Relaxed point defects in Ba5Hf3C2O10 (Pmma)

Each is one defect in a periodic cell, named by the atoms that it adds and removes. Nearby atoms may have rearranged, and its site needn't be the most stable one. Unless it was free, the lattice is the bulk crystal's, which may come from another functional.

C in place of one Ba atom (Ba29C13Hf18O60, charge -4), loosely relaxed in r2SCAN:
120
Lattice="8.3593 -4.1807 0 -8.3593 -8.3614 0 0 0 -19.4297" pbc="T T T"
Hf -6.259 -8.357 -19.413
Hf 2.1 -8.359 -19.4
Hf 2.1 -4.183 -19.405
O -6.28 -8.36 -17.358
O -2.071 -8.353 -17.396
O 2.076 -8.355 -17.356
O -2.059 -4.18 -17.408
O 2.093 -4.189 -17.355
O 6.302 -4.176 -17.421
Ba -4.182 -10.44 -17.315
Ba 0.032 -10.441 -17.32
Ba -4.189 -6.265 -17.311
Ba 0.035 -6.279 -17.264
Ba 4.18 -6.282 -17.319
Ba 0.033 -2.087 -17.328
O -2.071 -10.459 -15.413
O -2.127 -6.265 -15.358
O 6.278 -6.251 -15.419
O -4.17 -4.193 -15.398
O -8.339 -8.361 -15.271
O -4.18 -8.352 -15.333
O 0.031 -8.446 -15.302
O -6.272 -6.286 -15.311
O 2.19 -6.273 -15.278
O 4.185 -4.165 -15.333
Hf 6.277 -4.174 -15.285
O 0.015 -4.089 -15.334
O 2.106 -2.074 -15.313
Hf -6.239 -8.348 -15.179
Hf -2.04 -8.333 -15.216
Hf -2.059 -4.194 -15.248
Hf 2.065 -4.202 -15.155
Hf 2.113 -8.36 -15.138
Ba -4.099 -10.487 -13.326
Ba -0.107 -10.385 -13.304
O -2.244 -8.593 -13.286
Ba 4.241 -6.25 -13.312
O 6.277 -4.183 -13.279
O -2.273 -3.939 -13.303
Ba -0.125 -2.137 -13.329
O 2.357 -8.595 -13.16
Ba -3.859 -6.221 -13.196
O 2.221 -3.963 -13.171
O -6.26 -8.381 -13.104
C 0.055 -6.378 -11.403
Ba 1.901 -8.257 -10.574
Ba 1.809 -4.332 -10.595
Ba -6.244 -8.372 -10.489
C 0.031 -10.545 -10.353
C 4.033 -6.227 -10.364
C 0.002 -2.01 -10.365
C -4.288 -6.252 -10.309
C 4.032 -2.177 -10.345
C -0.162 -6.303 -10.119
C -0.081 -10.547 -9.104
C -4.176 -10.439 -9.105
Ba -1.987 -8.3 -9.142
C -4.174 -6.306 -9.062
C 4.16 -6.278 -9.117
Ba -2.053 -4.245 -9.096
C -0.103 -2.024 -9.115
Ba 6.169 -4.186 -9.026
C -0.24 -6.236 -8.778
O 6.247 -4.182 -6.363
O -2.097 -8.428 -6.317
O -2.133 -4.113 -6.32
Ba 0.109 -10.42 -6.168
O -6.257 -8.366 -6.193
O 2.139 -8.408 -6.159
Ba -4.242 -6.27 -6.158
Ba 0.092 -6.274 -6.182
Ba 4.074 -6.3 -6.165
O 2.135 -4.13 -6.168
Ba 0.105 -2.118 -6.169
Ba 4.098 -2.072 -6.155
Hf -2.08 -8.364 -4.252
Hf 6.272 -4.182 -4.254
O -2.077 -10.459 -4.224
Hf -6.264 -8.361 -4.177
O -4.167 -8.365 -4.174
O 0.003 -8.385 -4.162
Hf 2.099 -8.363 -4.157
O -2.091 -6.271 -4.245
Hf -2.082 -4.178 -4.25
O 0.003 -4.157 -4.177
Hf 2.102 -4.182 -4.169
O 4.201 -4.178 -4.168
O 8.357 -4.181 -4.21
O -2.079 -2.084 -4.224
O -6.259 -6.277 -4.107
O 2.121 -6.272 -4.11
O -4.162 -4.181 -4.145
O 2.099 -2.085 -4.107
Ba -4.161 -10.448 -2.074
Ba 0 -10.447 -2.074
O -6.267 -8.364 -2.073
O -2.082 -8.352 -2.125
O 2.095 -8.361 -2.06
Ba -4.164 -6.269 -2.069
Ba 0.002 -6.269 -2.073
Ba 4.2 -6.274 -2.075
O -2.072 -4.187 -2.127
O 2.102 -4.178 -2.065
O 6.29 -4.179 -2.14
Ba 0.003 -2.095 -2.077
O -2.078 -10.448 -0.071
O -2.078 -6.27 -0.069
O -2.075 -2.089 -0.075
O -8.349 -8.36 -0.045
O -4.172 -8.364 -0.031
Hf -2.08 -8.355 0.001
O 0.007 -8.361 -0.032
O -6.262 -6.27 -0.02
O 2.1 -6.271 -0.018
O -4.167 -4.176 -0.027
Hf -2.074 -4.184 -0.006
O 0.013 -4.178 -0.036
O 4.194 -4.18 -0.035
Hf 6.281 -4.178 -0.022
O 2.101 -2.089 -0.013

C in place of one Ba atom (Ba29C13Hf18O60, charge -6), relaxed in r2SCAN:
120
Lattice="8.3593 -4.1807 0 -8.3593 -8.3614 0 0 0 -19.4297" pbc="T T T"
O -4.181 -8.362 -19.424
Hf -2.093 -8.361 -19.418
Hf 2.086 -8.358 -19.415
Hf -2.094 -4.181 -19.424
Hf 2.086 -4.185 -19.414
Hf 6.265 -4.183 -19.418
O -6.285 -8.355 -17.403
O -2.058 -8.378 -17.369
O 2.07 -8.331 -17.362
O -2.096 -4.18 -17.383
O 2.102 -4.218 -17.363
O 6.239 -4.168 -17.366
Ba -0.024 -10.431 -17.304
Ba -0.003 -6.273 -17.297
Ba 4.176 -6.271 -17.297
Ba -4.164 -6.247 -17.303
Ba -0.026 -2.114 -17.301
Ba 4.198 -2.115 -17.307
O 2.079 -10.437 -15.355
Hf -6.27 -8.364 -15.352
O -4.174 -8.359 -15.381
O 8.346 -4.187 -15.357
O 2.092 -2.107 -15.371
O -2.094 -10.454 -15.294
O -0.005 -8.342 -15.257
O 4.17 -8.346 -15.311
O -2.083 -6.274 -15.344
O 2.087 -6.272 -15.259
O 6.252 -6.269 -15.336
O 0.001 -4.198 -15.319
O 4.176 -4.2 -15.26
Hf -2.1 -8.366 -15.174
Hf 2.086 -8.366 -15.174
Hf -2.093 -4.182 -15.186
Hf 2.085 -4.177 -15.179
Hf 6.271 -4.178 -15.168
O -6.266 -8.368 -13.372
O 2.101 -8.381 -13.171
O -2.177 -8.312 -13.186
Ba 4.225 -6.296 -13.18
Ba -0.057 -6.247 -13.178
O -2.089 -4.185 -13.23
O 2.064 -4.153 -13.178
O 6.329 -4.23 -13.175
Ba 0.056 -10.519 -13.075
Ba -4.241 -10.382 -13.064
Ba -4.269 -6.349 -13.076
Ba 0.089 -2.014 -13.078
C -6.295 -8.346 -11.959
C 4.156 -6.233 -10.35
C -0.214 -10.2 -10.305
C 0.029 -6.318 -10.344
C -4.055 -6.047 -10.267
C -0.118 -2.307 -10.261
C 4.383 -2.338 -10.297
Ba 2.029 -8.463 -9.92
Ba 6.518 -4.182 -9.875
Ba 2.151 -4.086 -9.885
Ba -2.352 -8.362 -9.803
C 4.195 -6.318 -9.085
C -0.018 -6.223 -9.079
C -0.144 -10.243 -9.041
C -4.153 -6.105 -9.013
Ba -2.089 -4.179 -8.995
C 4.331 -2.309 -9.03
C -0.019 -2.241 -9.009
Ba -0.002 -10.463 -6.267
Ba -4.18 -10.449 -6.262
O -2.091 -4.175 -6.283
O -6.277 -8.356 -6.153
O -2.148 -8.377 -6.21
O 2.047 -8.356 -6.203
Ba -4.263 -6.334 -6.204
Ba 0.037 -6.324 -6.229
Ba 4.139 -6.219 -6.232
O 2.12 -4.192 -6.206
O 6.324 -4.173 -6.203
Ba 0.074 -2.021 -6.2
Hf -6.272 -8.361 -4.179
Hf -2.1 -8.365 -4.216
Hf 2.083 -8.365 -4.208
O -2.094 -6.264 -4.165
O -4.18 -4.185 -4.175
Hf -2.093 -4.18 -4.246
O -0.006 -4.179 -4.173
Hf 2.089 -4.179 -4.21
Hf 6.273 -4.179 -4.211
O -2.095 -2.098 -4.156
O -2.093 -10.452 -4.109
O 2.091 -10.448 -4.098
O -4.185 -8.355 -4.1
O -0.009 -8.36 -4.132
O 2.088 -6.272 -4.112
O 4.181 -4.182 -4.134
O 2.081 -2.095 -4.107
O -0.001 -0.008 -4.088
Ba -0.014 -10.443 -2.084
O -6.268 -8.366 -2.055
O 2.096 -8.358 -2.067
O -2.092 -8.344 -2.067
Ba -4.171 -6.264 -2.083
Ba -0.008 -6.273 -2.092
Ba 4.18 -6.271 -2.091
O -2.094 -4.184 -2.092
O 2.077 -4.182 -2.067
O 6.258 -4.198 -2.065
Ba -0.015 -2.099 -2.083
Ba 4.186 -2.099 -2.084
O -2.094 -10.452 -0.026
O 2.087 -10.449 -0.006
Hf -6.273 -8.362 -0.012
O -0.001 -8.36 -0.021
O 4.177 -8.36 -0.011
O -2.096 -6.271 -0.01
O 2.085 -6.272 -0.024
O -0.005 -4.183 -0.01
O 4.173 -4.183 -0.017
O 8.352 -4.182 -0.007
O -2.092 -2.092 -0.013
O 2.084 -2.094 0.002

C in place of one Ba atom (Ba29C13Hf18O60, charge +1, atomic moments summing to 0.6 μB), loosely relaxed in r2SCAN:
120
Lattice="8.3593 -4.1807 0 -8.3593 -8.3614 0 0 0 -19.4297" pbc="T T T"
O -2.041 -10.43 -19.398
O -8.306 -8.361 -19.418
Hf -6.215 -8.367 -19.412
O -4.125 -8.363 -19.405
O 0.035 -8.36 -19.38
Hf 2.126 -8.351 -19.397
O -6.22 -6.269 -19.374
O 2.124 -6.266 -19.374
O -4.134 -4.173 -19.397
Hf -2.045 -4.2 -19.385
O 0.04 -4.177 -19.393
Hf 2.131 -4.179 -19.398
O 4.226 -4.182 -19.404
Hf 6.319 -4.176 -19.422
O -2.039 -2.098 -19.351
O 2.141 -2.089 -19.384
Ba 0.109 -10.486 -17.375
Ba -4.208 -6.226 -17.365
O 6.337 -4.109 -17.36
Ba 4.167 -2.135 -17.366
O -6.186 -8.36 -17.295
O 2.159 -8.356 -17.301
O -2.061 -8.171 -17.299
Ba 4.207 -6.286 -17.332
Ba 0.121 -6.239 -17.341
O -2.032 -4.391 -17.276
O 2.134 -4.168 -17.297
Ba 0.073 -2.098 -17.339
Hf -1.996 -8.444 -15.352
O -2.056 -2.096 -15.395
O 0.054 -8.457 -15.324
O 4.238 -4.155 -15.275
Hf 6.298 -4.202 -15.281
O -2.051 -10.41 -15.245
O -8.29 -8.367 -15.249
Hf -6.202 -8.36 -15.189
Hf 2.106 -8.329 -15.169
O -6.226 -6.282 -15.221
O 2.256 -6.272 -15.239
O -4.086 -4.333 -15.232
O 0.054 -4.093 -15.246
O 2.214 -2.067 -15.215
O -4.047 -8.257 -15.138
Hf 2.098 -4.206 -15.149
Hf -2.006 -4.093 -15.097
O -1.694 -6.437 -14.267
Ba 0.009 -10.534 -13.321
Ba 4.278 -6.212 -13.26
O 6.324 -4.186 -13.272
Ba 4.257 -2.155 -13.283
Ba -0.05 -2.05 -13.266
Ba -4.24 -6.182 -13.208
O -2.16 -3.786 -13.174
O 2.211 -8.488 -13.117
O -6.236 -8.322 -13.062
O -1.847 -8.341 -13.079
C -1.444 -7.052 -13.071
O 2.275 -4.012 -13.107
C -0.939 -6.519 -11.883
Ba 1.807 -8.227 -10.666
C -0.504 -6.248 -10.717
Ba 1.835 -4.266 -10.668
Ba -6.317 -8.362 -10.364
C -0.034 -10.472 -10.344
C 3.894 -6.251 -10.297
C -4.498 -6.11 -10.261
C 3.98 -2.211 -10.316
C -0.01 -2.056 -10.308
C -0.125 -10.408 -9.095
C -4.12 -10.35 -9.108
C -4.174 -6.315 -9.067
C 4.148 -6.281 -9.068
Ba -2.21 -4.18 -9.086
C -0.137 -2.133 -9.063
Ba -2.119 -8.317 -8.963
Ba 6.192 -4.178 -8.951
O -2.021 -8.294 -6.35
O -2.05 -4.239 -6.35
O 6.272 -4.173 -6.331
O -6.246 -8.365 -6.16
O 2.077 -8.314 -6.152
O 2.097 -4.209 -6.151
Ba 0.136 -10.447 -6.128
Ba -4.262 -6.258 -6.105
Ba 4.092 -6.274 -6.099
Ba 0.126 -6.249 -6.067
Ba 0.117 -2.098 -6.117
Ba 4.082 -2.089 -6.119
O -2.06 -10.442 -4.244
O -8.341 -8.355 -4.155
O -4.137 -8.357 -4.175
Hf -2.06 -8.354 -4.234
O -2.055 -6.266 -4.196
O -4.146 -4.175 -4.162
Hf -2.065 -4.177 -4.218
O 0.016 -4.191 -4.155
O 4.214 -4.177 -4.151
Hf 6.298 -4.177 -4.231
O -2.057 -2.09 -4.236
Hf -6.245 -8.359 -4.148
Hf 2.111 -8.355 -4.137
O 0.015 -8.345 -4.149
O -6.248 -6.264 -4.096
O 2.102 -6.265 -4.071
Hf 2.121 -4.176 -4.132
O 2.117 -2.089 -4.088
Ba -4.134 -10.455 -2.058
Ba 0.031 -10.456 -2.055
O -2.056 -8.377 -2.094
Ba -4.135 -6.253 -2.061
O 6.304 -4.18 -2.088
O -2.057 -4.15 -2.081
O -6.214 -8.353 -2.034
O 2.124 -8.36 -2.026
Ba 0.024 -6.252 -2.045
Ba 4.234 -6.274 -2.043
O 2.119 -4.174 -2.026
Ba 0.018 -2.094 -2.045
O -2.049 -6.273 -0.061
Hf -2.048 -8.345 -0.037

C in place of one Ba atom (Ba29C13Hf18O60, charge -1, atomic moments summing to 0.5 μB), loosely relaxed in r2SCAN:
120
Lattice="8.3593 -4.1807 0 -8.3593 -8.3614 0 0 0 -19.4297" pbc="T T T"
O -8.308 -8.332 -19.423
Hf -6.215 -8.331 -19.388
O -4.127 -8.332 -19.423
O 0.033 -8.329 -19.424
Hf 2.13 -8.324 -19.388
O -6.231 -6.241 -19.411
O 2.127 -6.239 -19.413
O -4.135 -4.155 -19.425
Hf 2.136 -4.153 -19.394
Hf -2.042 -4.148 -19.418
O 2.139 -2.059 -19.409
O -2.025 -4.146 -17.383
O 6.323 -4.084 -17.379
Ba -4.161 -10.437 -17.314
Ba 0.086 -10.432 -17.32
O -6.165 -8.323 -17.301
O -2.052 -8.339 -17.321
O 2.109 -8.342 -17.327
Ba -4.154 -6.197 -17.319
Ba 0.079 -6.214 -17.297
Ba 4.221 -6.249 -17.321
O 2.13 -4.144 -17.325
Ba 0.063 -2.059 -17.318
O 6.313 -6.216 -15.376
O -4.134 -4.152 -15.352
O 0.055 -8.41 -15.259
O -8.287 -8.33 -15.271
Hf -1.979 -8.278 -15.307
O -2.089 -6.237 -15.341
O 2.217 -6.233 -15.269
Hf 6.314 -4.15 -15.26
O 0.057 -4.057 -15.303
O 4.225 -4.119 -15.281
O -2.04 -10.38 -15.213
Hf 2.131 -8.302 -15.152
O -6.187 -6.254 -15.231
Hf -2.012 -4.171 -15.225
Hf 2.097 -4.179 -15.155
O 2.182 -2.048 -15.234
Hf -6.192 -8.329 -15.148
O -4.074 -8.328 -15.083
Ba -0.013 -10.475 -13.292
Ba 4.305 -6.245 -13.299
O 6.324 -4.174 -13.251
O -2.197 -3.959 -13.264
Ba -0.091 -2.084 -13.319
Ba 4.272 -2.142 -13.3
Ba -3.964 -6.12 -13.238
O 2.361 -8.452 -13.145
O -6.295 -8.355 -13.065
O 2.241 -4.01 -13.119
O -1.925 -8.176 -12.999
C -1.022 -7.942 -12.026
C -0.86 -6.913 -11.146
Ba 1.747 -8.34 -10.715
Ba 1.831 -4.337 -10.664
Ba -6.31 -8.415 -10.448
C -0.029 -10.663 -10.285
C 3.894 -6.335 -10.327
C -4.434 -6.216 -10.295
C 3.984 -2.266 -10.323
C -0.038 -2.138 -10.333
C -0.386 -6.276 -10.108
C -4.229 -6.348 -9.065
C 4.119 -6.305 -9.093
Ba -2.216 -4.229 -9.07
C -0.144 -2.147 -9.083
C 4.158 -2.113 -9.09
C -0.134 -10.508 -9.044
Ba -2.168 -8.431 -8.959
Ba 6.179 -4.237 -8.993
O -2.068 -4.213 -6.367
O 6.267 -4.168 -6.352
O -2.038 -8.302 -6.333
O -6.237 -8.355 -6.162
O 2.073 -8.308 -6.166
O 2.101 -4.187 -6.175
Ba 0.126 -10.437 -6.125
Ba -4.269 -6.252 -6.114
Ba 4.091 -6.261 -6.122
Ba 0.114 -6.248 -6.148
Ba 0.115 -2.078 -6.134
Ba 4.083 -2.086 -6.113
O 0.016 -12.522 -4.173
O -2.066 -10.427 -4.249
O -4.142 -8.339 -4.171
Hf -2.059 -8.335 -4.23
O 0.015 -8.331 -4.163
O -2.062 -6.25 -4.228
O -4.151 -4.152 -4.179
Hf -2.066 -4.165 -4.238
O 0.014 -4.17 -4.187
Hf 2.109 -4.163 -4.151
O 4.209 -4.166 -4.169
Hf 6.293 -4.161 -4.238
O -2.062 -2.074 -4.25
Hf -6.247 -8.343 -4.146
Hf 2.106 -8.338 -4.146
O -6.241 -6.249 -4.106
O 2.1 -6.248 -4.105
O 2.114 -2.073 -4.104
Ba 0.041 -10.43 -2.05
O -2.058 -8.336 -2.102
Ba 0.032 -6.239 -2.055
O -2.062 -4.153 -2.122
O 2.126 -4.15 -2.053
O 6.308 -4.146 -2.119
Ba -4.143 -10.429 -2.047
O -6.223 -8.338 -2.042
O 2.124 -8.337 -2.047
Ba -4.142 -6.236 -2.041
Ba 4.221 -6.245 -2.03
Ba 0.027 -2.066 -2.047
O -2.041 -10.412 -0.04
Hf -2.047 -8.33 -0.013
O -2.044 -6.245 -0.022
O 0.047 -4.151 -0.014
O 4.227 -4.139 -0.004
Hf 6.314 -4.145 0.002
O -2.04 -2.052 -0.03

C in place of one Ba atom (Ba29C13Hf18O60, charge -3, atomic moments summing to 0.5 μB), loosely relaxed in r2SCAN:
120
Lattice="8.3593 -4.1807 0 -8.3593 -8.3614 0 0 0 -19.4297" pbc="T T T"
Hf -6.261 -8.35 -19.411
Hf 2.101 -8.349 -19.399
Hf 2.1 -4.173 -19.403
O -6.286 -8.354 -17.358
O 2.081 -8.357 -17.352
O -2.065 -8.345 -17.405
O -2.056 -4.171 -17.41
O 2.098 -4.18 -17.353
O 6.295 -4.179 -17.422
Ba -4.191 -10.434 -17.325
Ba 0.036 -10.433 -17.329
Ba -4.185 -6.254 -17.324
Ba 0.04 -6.278 -17.267
Ba 4.182 -6.28 -17.331
Ba 0.034 -2.08 -17.34
O -2.072 -10.453 -15.428
O -4.184 -8.345 -15.356
O -2.124 -6.266 -15.366
O 6.278 -6.246 -15.398
O -4.158 -4.183 -15.393
O -8.337 -8.351 -15.274
O 0.033 -8.44 -15.288
O -6.254 -6.277 -15.298
O 2.197 -6.273 -15.279
O 4.184 -4.16 -15.316
Hf 6.285 -4.157 -15.284
O 0.018 -4.088 -15.344
O 2.106 -2.076 -15.287
Hf -6.242 -8.339 -15.183
Hf -2.043 -8.335 -15.236
Hf -2.048 -4.198 -15.243
Hf 2.062 -4.208 -15.159
Hf 2.118 -8.353 -15.148
Ba -0.13 -10.308 -13.257
O -2.278 -8.596 -13.306
Ba -3.888 -6.267 -13.259
Ba 4.277 -6.257 -13.336
O 6.282 -4.157 -13.276
O -2.231 -3.979 -13.286
Ba -0.109 -2.101 -13.349
Ba 4.244 -2.134 -13.336
O 2.399 -8.583 -13.157
O 2.172 -4.02 -13.152
O -6.24 -8.385 -13.103
C -0.095 -7.041 -11.275
Ba 2.095 -8.41 -10.628
Ba 1.784 -4.387 -10.625
Ba -6.254 -8.426 -10.501
C 4.037 -6.232 -10.353
C -0.001 -2.064 -10.37
C 0.1 -10.568 -10.305
C -4.219 -6.358 -10.316
C 3.974 -2.293 -10.324
C -0.169 -6.433 -10.119
C -0.059 -10.559 -9.062
C -4.13 -10.393 -9.125
Ba -1.982 -8.329 -9.12
C -4.16 -6.325 -9.065
C 4.13 -6.241 -9.103
C -0.137 -2.05 -9.124
Ba -2.161 -4.166 -8.954
Ba 6.191 -4.185 -9.014
C -0.172 -5.93 -8.891
O 6.238 -4.17 -6.371
O -2.045 -8.371 -6.333
O -2.147 -4.117 -6.337
O -6.261 -8.372 -6.193
O 2.093 -8.353 -6.178
Ba 0.079 -6.236 -6.16
O 2.132 -4.121 -6.17
Ba 0.106 -2.088 -6.168
Ba 4.088 -2.061 -6.151
Ba 0.103 -10.43 -6.133
Ba -4.264 -6.268 -6.14
Ba 4.069 -6.252 -6.136
O -2.081 -10.44 -4.252
O -2.09 -6.252 -4.258
Hf 6.271 -4.168 -4.25
O -0.003 -12.531 -4.209
O 0.003 -8.353 -4.156
Hf -6.265 -8.35 -4.173
O -4.165 -8.349 -4.198
Hf -2.078 -8.347 -4.247
Hf 2.095 -8.347 -4.163
O 4.189 -8.342 -4.169
O 6.278 -6.251 -4.243
Hf -2.092 -4.158 -4.24
O -0.003 -4.157 -4.201
Hf 2.099 -4.159 -4.163
O 4.196 -4.165 -4.168
O -6.259 -6.261 -4.124
O 2.104 -6.254 -4.122
O 2.092 -2.071 -4.101
Ba -4.16 -10.434 -2.061
Ba -0.002 -10.437 -2.061
O -6.257 -8.343 -2.076
O -2.088 -8.344 -2.136
O 2.102 -8.349 -2.067
Ba -4.159 -6.259 -2.06
Ba -0.001 -6.258 -2.054
Ba 4.196 -6.261 -2.054
O -2.077 -4.17 -2.14
O 2.093 -4.172 -2.068
O 6.285 -4.165 -2.15
Ba 0 -2.08 -2.057
O 0.01 -12.531 -0.051
O -2.079 -10.44 -0.077
O -2.077 -6.26 -0.073
O -2.076 -2.079 -0.081
O -4.171 -8.35 -0.026
Hf -2.079 -8.349 -0.006
O 0.009 -8.35 -0.04
O -6.259 -6.26 -0.023
O 2.098 -6.261 -0.016
O -4.167 -4.17 -0.03
Hf -2.074 -4.172 -0.006
O 0.013 -4.171 -0.034
O 4.193 -4.169 -0.041
Hf 6.281 -4.168 -0.024
O 2.101 -2.08 -0.02

C in place of one Hf atom (Ba30C13Hf17O60, charge +2), loosely relaxed in r2SCAN:
120
Lattice="8.3593 -4.1807 0 -8.3593 -8.3614 0 0 0 -19.4297" pbc="T T T"
O -8.312 -8.368 -19.363
O -4.245 -8.375 -19.361
Hf 2.081 -8.381 -19.416
Hf 2.101 -4.194 -19.417
O -6.282 -6.343 -19.319
O 2.085 -2.041 -19.281
Ba -0.033 -10.429 -17.408
O -2.162 -8.373 -17.379
Ba 0.038 -6.264 -17.394
Ba 4.183 -6.298 -17.384
Ba -4.124 -6.205 -17.401
O -2.088 -4.191 -17.401
O 6.274 -4.163 -17.405
O 2.07 -8.416 -17.318
O 2.122 -4.289 -17.35
Ba 0.052 -2.123 -17.313
Ba 4.089 -2.09 -17.311
O -6.996 -8.264 -16.038
O -4.716 -8.139 -15.534
O 0.063 -12.399 -15.358
O -2.272 -10.421 -15.351
O -2.101 -6.295 -15.359
O -1.995 -2.089 -15.365
Hf -1.98 -8.354 -15.3
O 0.014 -4.279 -15.305
O -4.157 -4.161 -15.272
Hf -2.044 -4.173 -15.274
Hf 6.189 -4.169 -15.318
O -0.007 -8.478 -15.223
Hf 2.156 -8.371 -15.178
O 2.063 -6.394 -15.23
O -6.074 -6.321 -15.171
Hf 2.096 -4.261 -15.198
O 4.209 -4.325 -15.245
O 2.139 -2.335 -15.203
C -5.887 -7.704 -15
O -6.154 -8.084 -13.744
Ba -4.291 -10.262 -13.415
O 6.493 -4.195 -13.352
Ba 0.101 -1.968 -13.432
Ba -0.061 -10.537 -13.273
O -2.334 -8.345 -13.35
Ba 4.367 -6.28 -13.28
Ba -0.047 -6.241 -13.297
O -2.057 -4.194 -13.272
Ba -3.968 -6.201 -13.212
O 2.107 -8.402 -13.098
O 2.068 -4.35 -13.086
Ba 2.103 -8.385 -10.49
Ba 2.084 -4.176 -10.511
C 4.113 -2.082 -10.378
C 0.133 -2.011 -10.378
C 0.068 -10.457 -10.313
C 0.031 -6.31 -10.346
C 4.147 -6.28 -10.336
C -4.177 -6.218 -10.266
C -0.016 -10.502 -9.062
C -4.142 -10.404 -9.127
C -0.027 -6.25 -9.095
C 4.22 -6.296 -9.085
C -0.047 -2.064 -9.136
Ba -6.258 -8.369 -8.99
Ba -2.041 -8.364 -9.012
C -4.141 -6.33 -9.018
Ba -2.077 -4.179 -9.021
Ba 6.228 -4.187 -9.043
O -6.273 -8.381 -6.371
O -2.051 -8.378 -6.353
O 6.232 -4.179 -6.363
O -2.089 -4.19 -6.35
O 2.075 -8.339 -6.158
O 2.102 -4.222 -6.168
Ba 0.036 -10.372 -6.106
Ba 0.12 -6.278 -6.139
Ba 4.062 -6.286 -6.141
Ba -4.216 -6.187 -6.1
Ba 0.032 -2.194 -6.131
Ba 4.145 -2.194 -6.123
Hf -6.272 -8.376 -4.307
O -4.192 -8.371 -4.266
Hf -2.109 -8.357 -4.258
Hf 6.284 -4.206 -4.264
O 0.009 -0.013 -4.27
O -2.091 -10.46 -4.231
Hf 2.081 -8.367 -4.154
O -6.274 -6.3 -4.182
O -2.105 -6.276 -4.231
O -4.175 -4.184 -4.154
Hf -2.087 -4.188 -4.242
O -0.006 -4.194 -4.172
Hf 2.095 -4.193 -4.161
O 4.198 -4.196 -4.151
O -2.075 -2.103 -4.239
O 2.092 -2.086 -4.191
O -0.023 -8.365 -4.139
O 2.088 -6.281 -4.05
O -6.277 -8.383 -2.161
Ba -0.057 -10.424 -2.119
O -2.163 -8.37 -2.122
Ba -0.015 -6.281 -2.068
Ba 4.193 -6.281 -2.07
Ba -4.138 -6.238 -2.109
O -2.082 -4.186 -2.129
O 6.332 -4.186 -2.134
Ba -0.043 -2.136 -2.112
Ba 4.226 -2.141 -2.118
O 2.073 -8.465 -2.042
O 2.092 -4.106 -2.049
Hf -6.279 -8.369 -0.242
O -2.082 -10.455 -0.063
O -2.1 -6.279 -0.051
O -2.085 -2.094 -0.053
Hf -2.121 -8.369 -0.024
O -0.028 -8.378 -0.008
O 2.087 -6.295 -0.025
O -4.188 -4.193 -0.02
Hf -2.076 -4.177 -0.024
O 0.01 -4.183 -0.008
O 4.193 -4.175 -0.035
Hf 6.274 -4.188 -0.025
